Relaxed structures: RbZnF3

Biaxial strain was applied to RbZnF3 in the (111) plane. Positive strain is tensile. Indices refer to the conventional cell of the ordered crystal (Pm-3m). The atoms and the rest of the lattice relaxed, so that the only stress is the imposed one.

RbZnF3 (Pm-3m), relaxed in PBE:
{"group": "Pm-3m", "cell": {"a": 4.188}, "sites": [["F", "3c", 0, 0.5, 0.5], ["Rb", "1a", 0, 0, 0], ["Zn", "1b", 0.5, 0.5, 0.5]]}

RbZnF3 (Pm-3m), relaxed in r2SCAN+D3(BJ):
{"group": "Pm-3m", "cell": {"a": 4.092}, "sites": [["F", "3c", 0, 0.5, 0.5], ["Rb", "1a", 0, 0, 0], ["Zn", "1b", 0.5, 0.5, 0.5]]}

RbZnF3 (Pm-3m), +0.5% biaxial strain in the (111) plane, relaxed in PBE:
{"group": "R-3m", "cell": {"a": 5.952, "c": 7.226}, "sites": [["F", "9e", 0, 0.5, 0], ["Rb", "3a", 0, 0, 0], ["Zn", "3b", 0, 0, 0.5]]}

RbZnF3 (Pm-3m), +1% biaxial strain in the (111) plane, relaxed in PBE:
{"group": "R-3m", "cell": {"a": 5.982, "c": 7.2}, "sites": [["F", "9e", 0, 0.5, 0], ["Rb", "3a", 0, 0, 0], ["Zn", "3b", 0, 0, 0.5]]}

RbZnF3 (Pm-3m), +1.5% biaxial strain in the (111) plane, relaxed in PBE:
{"group": "R-3m", "cell": {"a": 6.011, "c": 7.174}, "sites": [["F", "9e", 0, 0.5, 0], ["Rb", "3a", 0, 0, 0], ["Zn", "3b", 0, 0, 0.5]]}

RbZnF3 (Pm-3m), +1.5% biaxial strain in the (111) plane, relaxed in r2SCAN+D3(BJ):
{"group": "R-3m", "cell": {"a": 5.874, "c": 7.007}, "sites": [["F", "9e", 0, 0.5, 0], ["Rb", "3a", 0, 0, 0], ["Zn", "3b", 0, 0, 0.5]]}

RbZnF3 (Pm-3m), +1.5% biaxial strain in the (111) plane, other dimensions held, relaxed in PBE:
{"group": "R-3m", "cell": {"a": 6.011, "c": 7.253}, "sites": [["F", "9e", 0, 0.5, 0], ["Rb", "3a", 0, 0, 0], ["Zn", "3b", 0, 0, 0.5]]}
